Relaxed structures from a DFT study of S on O's site in HfZrO4 (P-1)

They can include metastable forms and reference structures, such as a clean host or a free molecule. Learned potentials proposed many of the starting structures, and made any amorphous part.

A periodic cell (Hf12O47SZr12, charge +4), relaxed in r2SCAN:
72
Lattice="-6.0065 5.1987 -5.2178 -6.0416 -5.2094 -5.2139 -3.3502 0.0228 10.493" pbc="T T T"
O -8.434 -0.811 -6.784
Zr -10.337 0.196 -6.811
O -8.919 1.541 -5.88
O -10.88 -1.259 -5.275
O -6.197 1.315 -5.163
O -6.258 -4.01 -5.136
O -11.354 1.251 -5.093
Zr -7.749 0.018 -4.87
O -8.082 3.442 -4.421
O -8.069 -1.868 -4.324
Hf -9.823 -2.828 -4.05
Hf -9.838 2.439 -4.079
Zr -12.021 -0.247 -3.629
O -8.732 0.863 -3.358
S -6.332 -0.241 -2.732
O -5.302 3.795 -2.693
O -10.397 -1.35 -2.645
O -5.719 -3.559 -2.507
O -5.882 1.287 -2.39
O -10.966 1.366 -2.446
O -2.526 -0.964 -1.806
O -12.721 -0.904 -1.733
O -7.541 4.41 -1.723
O -7.364 -0.73 -1.629
Zr -14.454 0.147 -1.503
Zr -9.434 0.259 -1.441
Zr -4.062 0.254 -1.377
Hf -6.475 2.854 -0.96
O -8.25 -3.414 -0.785
Hf -6.496 -2.555 -0.847
O -8.187 1.761 -0.782
O -3.005 1.775 -0.776
O -9.968 -1.26 -0.05
O -4.872 -1.323 -0.144
O -10.506 1.27 0.161
O -5.324 1.28 0.159
O -12.28 -1.767 0.924
O -7.193 -1.797 0.935
O -7.181 3.441 0.874
Hf -8.918 2.379 1.132
Hf -8.96 -2.84 1.169
Zr -0.934 -0.266 1.511
Zr -6.012 -0.199 1.542
Zr -11.096 -0.21 1.584
O -7.754 -4.367 1.81
O -12.884 0.818 1.845
O -7.752 0.843 1.813
O -2.638 0.808 1.797
O -4.41 -1.344 2.528
O -9.555 3.844 2.531
O -9.592 -1.404 2.56
O -10.073 -3.919 2.754
O -10.039 1.343 2.774
O -4.912 1.355 2.77
O -6.69 -0.857 3.475
Zr -8.382 0.205 3.741
Zr -3.354 0.198 3.744
Hf -10.598 2.86 4.149
Hf -10.611 -2.527 4.172
Hf -5.56 -2.375 4.17
Hf -5.492 2.803 4.192
O -7.276 -3.498 4.439
O -7.22 1.742 4.475
O -9.159 -1.296 5.122
O -4.015 -1.292 5.155
O -9.086 3.909 5.152
O -4.473 1.265 5.383
O -6.38 -1.722 6.067
Hf -8.009 -2.873 6.208
Hf -7.945 2.412 6.31
Zr -5.144 -0.224 6.753
O -6.93 0.839 7.134

A periodic cell (Hf12O47SZr12, charge -2), relaxed in r2SCAN:
72
Lattice="-6.0065 5.1987 -5.2178 -6.0416 -5.2094 -5.2139 -3.3502 0.0228 10.493" pbc="T T T"
O -8.515 -0.834 -7.026
Zr -10.29 0.261 -6.759
Hf -7.365 -2.335 -6.293
Hf -7.346 2.813 -6.281
O -9.049 1.745 -5.996
O -10.918 -1.235 -5.308
O -6.297 -3.99 -5.178
O -11.393 1.288 -5.074
O -6.235 1.262 -5.125
O -8.109 -1.711 -4.399
O -8.075 3.412 -4.362
Hf -9.778 -2.778 -4.095
Hf -9.795 2.375 -4.096
Zr -12.043 -0.231 -3.667
Zr -6.808 -0.257 -3.606
O -8.661 0.84 -3.388
O -10.464 -1.363 -2.677
O -5.268 3.861 -2.707
O -5.963 -4.002 -2.477
S -4.919 -1.547 -2.542
O -10.966 1.35 -2.478
O -5.945 1.462 -2.531
O -12.783 -0.895 -1.765
O -7.635 4.314 -1.765
O -7.611 -0.878 -1.71
O -2.32 -0.727 -1.682
Zr -14.556 0.179 -1.535
Zr -9.336 0.223 -1.508
Zr -4.26 0.388 -1.431
Hf -6.425 2.836 -1.061
Hf -6.522 -2.437 -0.937
O -8.252 -3.465 -0.764
O -8.148 1.73 -0.756
O -2.992 1.844 -0.743
O -10.031 -1.291 -0.073
O -4.913 -1.23 0.077
O -10.491 1.274 0.133
O -5.379 1.35 0.198
O -7.2 3.473 0.849
O -7.263 -1.752 0.907
O -12.343 -1.743 0.852
Hf -8.989 -2.82 1.142
Hf -8.914 2.387 1.107
Zr -0.897 -0.232 1.534
Zr -11.145 -0.22 1.551
Zr -6.006 -0.202 1.575
O -7.803 -4.367 1.775
O -12.918 0.804 1.78
O -2.657 0.844 1.803
O -7.761 0.884 1.836
O -9.571 -1.322 2.525
O -9.518 3.844 2.524
O -4.414 -1.371 2.581
O -10.081 -3.79 2.742
O -10.081 1.385 2.755
O -4.928 1.352 2.787
O -6.731 -0.852 3.475
Zr -3.357 0.204 3.748
Zr -8.486 0.243 3.757
Hf -5.547 -2.372 4.149
Hf -5.567 2.816 4.182
O -7.273 -3.498 4.313
O -7.269 1.741 4.466
O -9.103 -1.278 5.099
O -3.978 -1.281 5.152
O -9.097 3.923 5.169
O -4.508 1.262 5.384
O -6.302 -1.758 6.003
Hf -8.034 -2.961 6.152
Hf -8.055 2.411 6.369
Zr -5.182 -0.222 6.819
O -6.861 0.944 7.111

A periodic cell (Hf12O47SZr12, charge -1, atomic moments summing to 0.7 μB), relaxed in r2SCAN:
72
Lattice="-6.0065 5.1987 -5.2178 -6.0416 -5.2094 -5.2139 -3.3502 0.0228 10.493" pbc="T T T"
O -8.52 -0.849 -7.02
Zr -10.282 0.235 -6.735
Hf -7.348 -2.346 -6.308
Hf -7.349 2.811 -6.28
O -9.073 1.753 -6.013
O -10.921 -1.241 -5.301
O -6.285 -3.984 -5.178
O -11.395 1.291 -5.069
O -6.247 1.269 -5.109
O -8.107 -1.709 -4.401
O -8.072 3.413 -4.361
Hf -9.792 -2.775 -4.078
Hf -9.806 2.389 -4.101
Zr -12.047 -0.226 -3.665
Zr -6.884 -0.224 -3.663
O -8.663 0.86 -3.392
O -10.463 -1.355 -2.673
O -5.297 3.846 -2.709
S -5 -1.495 -2.619
O -5.923 -3.994 -2.463
O -10.956 1.352 -2.475
O -5.858 1.419 -2.469
O -12.786 -0.902 -1.768
O -7.638 4.317 -1.764
O -7.624 -0.878 -1.725
O -2.366 -0.755 -1.689
Zr -14.551 0.166 -1.536
Zr -9.342 0.217 -1.495
Zr -4.209 0.374 -1.381
Hf -6.445 2.836 -1.056
Hf -6.526 -2.437 -0.943
O -8.254 -3.456 -0.772
O -8.16 1.739 -0.764
O -2.998 1.849 -0.744
O -10.031 -1.29 -0.072
O -4.9 -1.222 0.054
O -10.489 1.273 0.138
O -5.358 1.353 0.199
O -7.198 3.465 0.847
O -7.247 -1.757 0.901
O -12.344 -1.739 0.858
Hf -8.984 -2.825 1.139
Hf -8.919 2.39 1.113
Zr -0.897 -0.225 1.534
Zr -11.14 -0.223 1.553
Zr -6.013 -0.198 1.574
O -7.804 -4.372 1.773
O -12.906 0.812 1.798
O -7.761 0.883 1.835
O -2.646 0.856 1.801
O -9.572 -1.329 2.522
O -9.544 3.846 2.524
O -4.419 -1.361 2.57
O -10.076 -3.802 2.747
O -10.074 1.377 2.766
O -4.927 1.357 2.784
O -6.73 -0.854 3.473
Zr -3.355 0.208 3.747
Zr -8.479 0.241 3.758
Hf -5.535 -2.37 4.141
Hf -5.568 2.815 4.187
O -7.264 -3.5 4.311
O -7.273 1.737 4.48
O -9.122 -1.278 5.094
O -3.975 -1.279 5.148
O -9.102 3.922 5.167
O -4.506 1.263 5.383
O -6.291 -1.766 6.004
Hf -8 -2.978 6.142
Hf -8.043 2.404 6.379
Zr -5.184 -0.219 6.807
O -6.836 0.955 7.13

A periodic cell (Hf12O47SZr12, charge +1, atomic moments summing to 0.8 μB), relaxed in r2SCAN:
72
Lattice="-6.0065 5.1987 -5.2178 -6.0416 -5.2094 -5.2139 -3.3502 0.0228 10.493" pbc="T T T"
O -8.513 -0.833 -6.987
Zr -10.267 0.229 -6.723
Hf -7.324 -2.345 -6.32
Hf -7.354 2.807 -6.294
O -9.091 1.766 -6.025
O -10.917 -1.238 -5.296
O -6.274 -3.99 -5.188
O -11.411 1.297 -5.078
O -6.272 1.285 -5.092
O -8.087 -1.715 -4.386
O -8.096 3.448 -4.379
Hf -9.821 -2.757 -4.058
Hf -9.837 2.409 -4.119
Zr -12.062 -0.221 -3.668
Zr -6.994 -0.166 -3.736
O -8.67 0.895 -3.404
S -5.009 -1.443 -2.739
O -10.458 -1.335 -2.669
O -5.329 3.879 -2.713
O -5.875 -3.798 -2.486
O -10.941 1.356 -2.486
O -5.794 1.377 -2.427
O -12.795 -0.91 -1.769
O -7.608 -0.87 -1.762
O -7.615 4.367 -1.766
O -2.418 -0.777 -1.703
Zr -14.554 0.145 -1.553
Zr -9.363 0.219 -1.476
Zr -4.145 0.381 -1.317
Hf -6.46 2.843 -1.054
Hf -6.587 -2.422 -0.905
O -8.267 -3.448 -0.759
O -8.173 1.751 -0.788
O -3.015 1.881 -0.764
O -10.035 -1.29 -0.066
O -4.934 -1.213 -0.015
O -10.491 1.266 0.134
O -5.344 1.357 0.201
O -7.199 3.458 0.837
O -12.338 -1.772 0.896
O -7.256 -1.758 0.919
Hf -8.926 2.391 1.104
Hf -9.006 -2.835 1.154
Zr -0.926 -0.222 1.515
Zr -11.13 -0.228 1.561
Zr -6.035 -0.179 1.576
O -7.824 -4.384 1.765
O -12.909 0.79 1.797
O -7.768 0.884 1.828
O -2.647 0.883 1.792
O -9.575 -1.343 2.535
O -4.426 -1.341 2.533
O -9.578 3.844 2.515
O -10.104 -3.822 2.747
O -10.073 1.371 2.769
O -4.935 1.376 2.78
O -6.725 -0.842 3.475
Zr -3.368 0.214 3.736
Zr -8.472 0.246 3.756
Hf -5.525 -2.368 4.113
Hf -5.581 2.816 4.195
O -7.253 -3.511 4.272
O -7.292 1.741 4.496
O -9.131 -1.261 5.102
O -3.981 -1.278 5.13
O -9.115 3.912 5.16
O -4.516 1.256 5.379
O -6.28 -1.796 5.995
Hf -7.948 -3.027 6.085
Hf -8.047 2.415 6.387
Zr -5.175 -0.229 6.773
O -6.897 0.858 7.117

A periodic cell (Hf12O47SZr12, charge +3, atomic moments summing to 0.8 μB), relaxed in r2SCAN:
72
Lattice="-6.0065 5.1987 -5.2178 -6.0416 -5.2094 -5.2139 -3.3502 0.0228 10.493" pbc="T T T"
O -8.42 -0.795 -6.781
Zr -10.33 0.199 -6.802
O -8.908 1.553 -5.866
O -10.887 -1.273 -5.294
O -6.202 1.337 -5.163
O -6.258 -3.982 -5.131
O -11.338 1.24 -5.079
Zr -7.729 0.041 -4.857
O -8.113 -1.866 -4.373
O -8.094 3.465 -4.422
Hf -9.85 -2.84 -4.061
Hf -9.831 2.446 -4.079
Zr -12.024 -0.263 -3.629
O -8.721 0.869 -3.352
S -6.33 -0.65 -2.813
O -10.404 -1.358 -2.651
O -5.29 3.967 -2.744
O -5.744 -3.651 -2.5
O -10.959 1.363 -2.439
O -5.635 1.575 -2.385
O -2.569 -0.967 -1.831
O -12.72 -0.896 -1.718
O -7.579 4.379 -1.746
O -7.416 -0.821 -1.623
Zr -14.457 0.149 -1.492
Zr -9.416 0.254 -1.444
Zr -4.157 0.307 -1.443
Hf -6.458 2.851 -1.014
Hf -6.483 -2.572 -0.855
O -8.229 -3.457 -0.756
O -8.166 1.739 -0.78
O -3.001 1.739 -0.778
O -4.88 -1.323 -0.151
O -9.965 -1.268 -0.052
O -10.495 1.265 0.158
O -5.341 1.267 0.177
O -7.189 -1.813 0.938
O -7.176 3.435 0.89
O -12.289 -1.755 0.954
Hf -8.906 2.38 1.13
Hf -8.957 -2.847 1.174
Zr -6.018 -0.213 1.538
Zr -0.938 -0.231 1.511
Zr -11.092 -0.208 1.587
O -7.745 -4.365 1.83
O -7.753 0.837 1.817
O -2.642 0.845 1.826
O -12.839 0.883 1.875
O -4.419 -1.343 2.525
O -9.551 3.847 2.533
O -9.592 -1.405 2.557
O -10.067 -3.918 2.762
O -10.032 1.355 2.778
O -4.932 1.353 2.783
O -6.7 -0.867 3.475
Zr -3.364 0.201 3.746
Zr -8.377 0.232 3.751
Hf -10.624 2.886 4.146
Hf -10.631 -2.518 4.17
Hf -5.565 -2.38 4.173
Hf -5.511 2.8 4.216
O -7.278 -3.504 4.461
O -7.229 1.749 4.493
O -9.159 -1.28 5.112
O -9.107 3.926 5.149
O -4.016 -1.301 5.151
O -4.467 1.267 5.387
O -6.385 -1.725 6.053
Hf -8.011 -2.873 6.234
Hf -7.993 2.414 6.379
Zr -5.151 -0.23 6.759
O -6.885 0.829 7.072

A periodic cell (Hf12O47SZr12), relaxed in r2SCAN:
72
Lattice="-6.0065 5.1987 -5.2178 -6.0416 -5.2094 -5.2139 -3.3502 0.0228 10.493" pbc="T T T"
O -8.531 -0.884 -7.013
Zr -10.262 0.222 -6.699
Hf -7.328 -2.371 -6.315
Hf -7.391 2.82 -6.3
O -9.014 1.657 -5.931
O -10.921 -1.268 -5.309
O -6.277 -3.93 -5.103
O -6.254 1.261 -5.131
O -11.373 1.251 -5.033
O -8.098 -1.757 -4.41
O -8.026 3.368 -4.319
Hf -9.849 -2.811 -4.12
Hf -9.746 2.24 -3.959
Zr -6.882 -0.262 -3.718
Zr -12.06 -0.235 -3.664
O -8.613 0.758 -3.349
O -5.346 -1.357 -2.795
O -10.467 -1.386 -2.684
O -5.311 3.873 -2.723
O -5.841 1.419 -2.56
O -5.848 -3.859 -2.472
O -10.934 1.296 -2.406
O -7.637 -0.914 -1.772
O -2.476 -0.827 -1.837
O -7.627 4.363 -1.756
O -12.776 -0.861 -1.748
Zr -4.177 0.454 -1.695
Zr -14.509 0.233 -1.479
Zr -9.35 0.182 -1.432
Hf -6.554 -2.441 -1.102
Hf -6.465 2.834 -1.065
O -8.232 -3.487 -0.758
O -8.192 1.757 -0.791
O -3.029 1.82 -0.824
O -10.037 -1.287 -0.059
S -4.655 -1.218 -0.11
O -5.4 1.384 0.113
O -10.501 1.286 0.175
O -12.381 -1.688 0.824
O -7.234 -1.741 0.844
O -7.219 3.477 0.83
Hf -8.946 -2.804 1.133
Hf -8.945 2.416 1.128
Zr -0.911 -0.217 1.531
Zr -11.176 -0.201 1.576
Zr -6.084 -0.168 1.627
O -7.774 -4.316 1.832
O -7.811 0.884 1.816
O -2.645 0.874 1.798
O -12.885 0.92 1.881
O -9.578 -1.325 2.537
O -9.536 3.872 2.53
O -4.447 -1.413 2.613
O -4.951 1.351 2.748
O -10.08 -3.817 2.762
O -10.093 1.397 2.777
O -6.765 -0.85 3.505
Zr -3.376 0.205 3.722
Zr -8.51 0.259 3.751
Hf -5.583 -2.394 4.191
Hf -5.569 2.83 4.165
O -7.315 1.805 4.398
O -7.308 -3.452 4.457
O -9.128 -1.263 5.128
O -9.149 3.953 5.139
O -4.004 -1.27 5.162
O -4.488 1.292 5.354
O -6.324 -1.73 6.071
Hf -8.078 2.474 6.286
Hf -8.052 -2.801 6.358
Zr -5.108 -0.214 6.751
O -6.836 0.956 6.924

A periodic cell (Hf12O47SZr12, charge +2), relaxed in r2SCAN:
72
Lattice="-6.0065 5.1987 -5.2178 -6.0416 -5.2094 -5.2139 -3.3502 0.0228 10.493" pbc="T T T"
O -8.493 -0.86 -7.015
Zr -10.226 0.182 -6.703
Hf -7.4 2.774 -6.404
Hf -7.344 -2.39 -6.302
O -9.088 1.726 -5.921
O -10.955 -1.31 -5.318
O -6.272 -3.91 -5.089
O -11.411 1.279 -5.066
O -6.333 1.284 -5.148
O -8.152 -1.721 -4.431
Hf -9.929 2.158 -3.959
Zr -12.097 -0.301 -3.663
Zr -6.926 -0.262 -3.702
O -8.616 0.868 -3.35
O -10.492 -1.433 -2.702
O -5.301 3.88 -2.732
O -5.325 -1.348 -2.635
O -5.848 1.413 -2.615
O -5.821 -3.87 -2.471
O -10.996 1.211 -2.418
O -2.507 -0.893 -1.931
O -12.819 -0.919 -1.774
O -7.672 -0.946 -1.803
Zr -4.188 0.382 -1.803
O -7.664 4.26 -1.839
Zr -14.524 0.212 -1.462
Zr -9.373 0.162 -1.439
Hf -6.57 -2.465 -1.099
Hf -6.478 2.777 -1.081
O -3.063 1.835 -0.883
O -8.197 1.697 -0.779
O -8.175 -3.517 -0.732
O -10.015 -1.308 -0.055
O -5.449 1.202 0.026
O -10.511 1.263 0.16
S -3.894 -0.658 0.358
O -7.041 -1.754 0.782
O -12.409 -1.665 0.788
O -2.48 -1.473 0.75
O -7.231 3.436 0.798
Hf -3.799 2.346 1.053
Hf -8.939 2.379 1.111
Hf -8.917 -2.813 1.151
Zr -11.174 -0.226 1.557
Zr -0.837 -0.118 1.591
Zr -6.089 -0.187 1.721
O -7.77 -4.319 1.857
O -12.874 0.914 1.894
O -7.793 0.868 1.857
O -2.493 1.033 1.935
O -9.549 -1.346 2.544
O -9.529 3.845 2.537
O -4.496 -1.523 2.685
O -10.104 1.375 2.746
O -10.07 -3.837 2.768
O -4.917 1.297 2.753
O -6.799 -0.877 3.535
Zr -3.351 0.188 3.745
Zr -8.534 0.242 3.78
Hf -5.598 -2.436 4.23
Hf -5.569 2.811 4.165
O -7.333 1.787 4.404
O -7.319 -3.489 4.491
O -9.137 -1.253 5.208
O -3.995 -1.279 5.177
O -9.327 3.926 5.193
O -4.429 1.305 5.356
O -6.327 -1.726 6.072
Hf -8.092 2.473 6.263
Hf -8.025 -2.79 6.373
Zr -5.071 -0.215 6.73
O -6.806 0.982 6.9

A periodic cell (Hf12O47SZr12, charge +4), relaxed in r2SCAN:
72
Lattice="-6.0065 5.1987 -5.2178 -6.0416 -5.2094 -5.2139 -3.3502 0.0228 10.493" pbc="T T T"
O -8.49 -0.808 -6.971
Zr -10.28 0.056 -6.861
Hf -7.341 -2.388 -6.302
O -9.236 1.885 -6.164
O -10.95 -1.294 -5.306
O -11.361 1.291 -5.19
O -6.293 -3.894 -5.14
O -6.319 1.316 -5.138
O -8.041 3.469 -4.456
O -8.087 -1.798 -4.374
Hf -9.81 -2.816 -4.139
Zr -6.941 -0.213 -3.718
Zr -12.043 -0.231 -3.621
O -8.671 0.782 -3.469
Hf -9.024 2.655 -2.921
O -10.472 -1.359 -2.684
O -5.38 3.872 -2.706
O -5.336 -1.33 -2.636
O -5.886 -3.863 -2.526
O -5.86 1.41 -2.537
O -10.865 1.421 -2.37
O -7.8 4.132 -1.941
O -12.766 -0.847 -1.773
O -7.681 -0.847 -1.79
O -2.511 -0.823 -1.775
Zr -4.189 0.316 -1.652
Zr -9.461 0.086 -1.456
Zr -14.492 0.274 -1.48
Hf -6.626 -2.394 -1.201
O -8.298 1.843 -1.013
Hf -6.415 2.791 -1.029
O -8.211 -3.484 -0.773
O -3.074 1.824 -0.847
O -10.037 -1.312 -0.036
S -4.282 -2.693 0.07
O -5.351 1.099 0.071
O -10.491 1.275 0.177
O -7.018 -1.722 0.723
O -7.222 3.472 0.787
O -12.392 -1.702 0.862
Hf -8.916 -2.785 1.146
Hf -8.998 2.455 1.101
Zr -11.157 -0.189 1.549
Zr -0.891 -0.119 1.459
Zr -6.161 -0.117 1.662
O -7.698 -4.254 1.837
O -12.934 0.85 1.817
O -7.851 0.919 1.792
O -2.648 0.884 1.818
O -9.556 -1.321 2.54
O -9.556 3.893 2.524
O -4.515 -1.213 2.564
O -10.051 -3.81 2.744
O -10.13 1.421 2.77
O -4.978 1.408 2.754
O -6.838 -0.841 3.493
Zr -3.447 0.313 3.747
Zr -8.573 0.258 3.774
Hf -10.629 2.901 4.143
Hf -5.668 -2.363 4.208
Hf -5.62 2.827 4.206
O -7.333 1.773 4.445
O -7.332 -3.426 4.49
O -4.039 -1.242 5.129
O -9.115 3.988 5.132
O -9.146 -1.235 5.189
O -4.471 1.326 5.382
O -6.331 -1.722 6.122
Hf -8.075 2.447 6.305
Hf -8.058 -2.768 6.379
Zr -5.127 -0.173 6.761
O -6.869 0.947 7.033

A periodic cell (Hf12O47SZr12, charge -2), relaxed in r2SCAN:
72
Lattice="-6.0065 5.1987 -5.2178 -6.0416 -5.2094 -5.2139 -3.3502 0.0228 10.493" pbc="T T T"
O -8.51 -0.884 -7.001
Zr -10.256 0.208 -6.694
Hf -7.332 -2.384 -6.282
Hf -7.379 2.821 -6.293
O -9.024 1.664 -5.967
O -10.882 -1.264 -5.292
O -6.259 1.263 -5.162
O -6.248 -3.934 -5.085
O -11.379 1.244 -5.036
O -8.081 -1.774 -4.383
O -8.025 3.347 -4.32
Hf -9.822 -2.82 -4.113
Hf -9.761 2.258 -3.973
Zr -12.053 -0.245 -3.662
Zr -6.867 -0.246 -3.707
O -8.684 0.717 -3.385
O -5.348 -1.384 -2.784
O -10.477 -1.397 -2.673
O -5.334 3.92 -2.719
O -6.042 1.388 -2.615
O -5.836 -3.856 -2.461
O -10.96 1.305 -2.41
O -7.645 -0.911 -1.764
O -2.424 -0.802 -1.816
O -12.763 -0.854 -1.727
Zr -4.218 0.519 -1.741
O -7.606 4.365 -1.733
Zr -14.516 0.222 -1.461
Zr -9.347 0.185 -1.45
Hf -6.531 -2.422 -1.1
Hf -6.41 2.811 -1.084
O -8.229 -3.47 -0.759
O -8.178 1.742 -0.791
O -2.951 1.762 -0.749
O -10.037 -1.286 -0.054
S -4.648 -1.192 -0.12
O -10.496 1.273 0.168
O -5.397 1.414 0.159
O -7.24 -1.744 0.85
O -7.197 3.468 0.841
O -12.366 -1.721 0.862
Hf -8.935 -2.807 1.135
Hf -8.92 2.401 1.118
Zr -0.91 -0.233 1.526
Zr -11.162 -0.217 1.579
Zr -6.043 -0.174 1.613
O -7.779 -4.333 1.835
O -7.799 0.866 1.815
O -2.641 0.859 1.836
O -12.883 0.886 1.868
O -9.563 -1.331 2.539
O -9.495 3.842 2.54
O -4.406 -1.418 2.642
O -10.079 -3.821 2.771
O -4.937 1.348 2.779
O -10.09 1.384 2.765
O -6.743 -0.853 3.506
Zr -3.354 0.194 3.745
Zr -8.496 0.263 3.757
Hf -5.578 -2.393 4.204
Hf -5.573 2.819 4.186
O -7.311 1.803 4.394
O -7.301 -3.454 4.452
O -9.107 -1.263 5.133
O -3.995 -1.276 5.184
O -9.131 3.945 5.153
O -4.481 1.285 5.374
O -6.304 -1.772 6.092
Hf -8.046 -2.807 6.372
Hf -8.085 2.444 6.361
Zr -5.108 -0.221 6.787
O -6.886 0.853 6.853

A periodic cell (Hf12O47SZr12, charge -1, atomic moments summing to 0.7 μB), relaxed in r2SCAN:
72
Lattice="-6.0065 5.1987 -5.2178 -6.0416 -5.2094 -5.2139 -3.3502 0.0228 10.493" pbc="T T T"
O -8.526 -0.882 -7.015
Zr -10.265 0.223 -6.699
Hf -7.335 -2.373 -6.309
Hf -7.394 2.82 -6.292
O -9.013 1.65 -5.941
O -10.912 -1.261 -5.306
O -6.274 -3.933 -5.102
O -6.249 1.258 -5.144
O -11.379 1.25 -5.037
O -8.089 -1.767 -4.4
O -8.014 3.356 -4.306
Hf -9.847 -2.808 -4.122
Hf -9.76 2.248 -3.959
Zr -6.886 -0.251 -3.718
Zr -12.059 -0.232 -3.668
O -8.641 0.741 -3.364
O -5.356 -1.361 -2.805
O -10.47 -1.38 -2.685
O -5.307 3.873 -2.724
O -5.887 1.412 -2.574
O -5.848 -3.852 -2.473
O -10.948 1.296 -2.406
O -7.637 -0.895 -1.768
O -2.462 -0.829 -1.835
O -12.768 -0.847 -1.741
Zr -4.2 0.46 -1.692
O -7.604 4.389 -1.736
Zr -14.508 0.232 -1.475
Zr -9.35 0.183 -1.437
Hf -6.55 -2.423 -1.093
Hf -6.463 2.835 -1.067
O -8.241 -3.466 -0.775
O -8.198 1.771 -0.802
O -3.018 1.812 -0.817
O -10.043 -1.283 -0.058
S -4.651 -1.219 -0.108
O -5.392 1.405 0.116
O -10.506 1.286 0.172
O -12.383 -1.692 0.833
O -7.244 -1.749 0.843
O -7.204 3.461 0.844
Hf -8.941 -2.806 1.122
Hf -8.934 2.408 1.127
Zr -0.915 -0.219 1.536
Zr -11.172 -0.204 1.575
Zr -6.048 -0.176 1.617
O -7.786 -4.332 1.824
O -7.821 0.856 1.8
O -2.659 0.86 1.796
O -12.887 0.914 1.874
O -9.576 -1.33 2.537
O -9.522 3.867 2.535
O -4.409 -1.431 2.638
O -4.961 1.378 2.747
O -10.08 -3.82 2.768
O -10.097 1.397 2.775
O -6.745 -0.839 3.505
Zr -3.385 0.207 3.721
Zr -8.5 0.257 3.742
Hf -5.574 -2.391 4.195
Hf -5.567 2.834 4.167
O -7.311 -3.441 4.446
O -7.316 1.812 4.388
O -9.127 -1.262 5.124
O -9.144 3.953 5.141
O -4.002 -1.268 5.181
O -4.498 1.29 5.359
O -6.323 -1.737 6.078
Hf -8.081 2.464 6.293
Hf -8.055 -2.8 6.356
Zr -5.108 -0.215 6.76
O -6.853 0.937 6.916

A periodic cell (Hf12O47SZr12, charge +1, atomic moments summing to 0.8 μB), relaxed in r2SCAN:
72
Lattice="-6.0065 5.1987 -5.2178 -6.0416 -5.2094 -5.2139 -3.3502 0.0228 10.493" pbc="T T T"
O -8.514 -0.839 -6.975
Zr -10.278 0.204 -6.699
Hf -7.32 -2.365 -6.303
Hf -7.375 2.834 -6.304
O -9.086 1.756 -5.956
O -10.936 -1.302 -5.306
O -6.278 -3.927 -5.109
O -6.277 1.267 -5.133
O -11.367 1.251 -5.029
O -8.086 -1.778 -4.382
O -8.01 3.356 -4.304
Hf -9.84 -2.813 -4.115
Hf -9.727 2.223 -3.921
Zr -6.875 -0.268 -3.706
Zr -12.063 -0.242 -3.662
O -8.616 0.729 -3.36
O -5.328 -1.363 -2.777
O -10.464 -1.389 -2.678
O -5.31 3.88 -2.722
O -5.836 1.422 -2.563
O -5.859 -3.867 -2.474
O -10.928 1.292 -2.396
O -12.774 -0.856 -1.751
O -7.619 -0.907 -1.758
O -2.473 -0.808 -1.842
O -7.63 4.352 -1.755
Zr -4.152 0.491 -1.731
Zr -14.506 0.241 -1.482
Zr -9.353 0.167 -1.427
Hf -6.57 -2.461 -1.112
Hf -6.488 2.829 -1.067
O -8.239 -3.482 -0.768
O -8.199 1.747 -0.794
O -3.035 1.846 -0.834
S -4.571 -1.247 -0.177
O -10.03 -1.288 -0.049
O -5.382 1.272 0.108
O -10.505 1.281 0.178
O -12.38 -1.683 0.833
O -7.188 -1.742 0.837
O -7.209 3.448 0.837
Hf -8.947 -2.802 1.134
Hf -8.954 2.419 1.123
Zr -0.913 -0.214 1.526
Zr -11.18 -0.195 1.582
Zr -6.131 -0.161 1.659
O -7.774 -4.317 1.824
O -7.822 0.879 1.829
O -2.653 0.859 1.794
O -12.893 0.911 1.889
O -9.571 -1.319 2.545
O -9.544 3.88 2.526
O -4.477 -1.4 2.567
O -4.959 1.351 2.75
O -10.078 -3.807 2.757
O -10.099 1.409 2.78
O -6.768 -0.833 3.521
Zr -3.377 0.208 3.717
Zr -8.529 0.267 3.772
Hf -5.589 -2.401 4.192
Hf -5.574 2.832 4.171
O -7.329 1.817 4.392
O -7.309 -3.446 4.455
O -9.125 -1.255 5.148
O -4.002 -1.274 5.142
O -9.149 3.962 5.133
O -4.479 1.292 5.352
O -6.314 -1.736 6.076
Hf -8.084 2.488 6.274
Hf -8.044 -2.804 6.359
Zr -5.102 -0.211 6.732
O -6.834 0.964 6.904
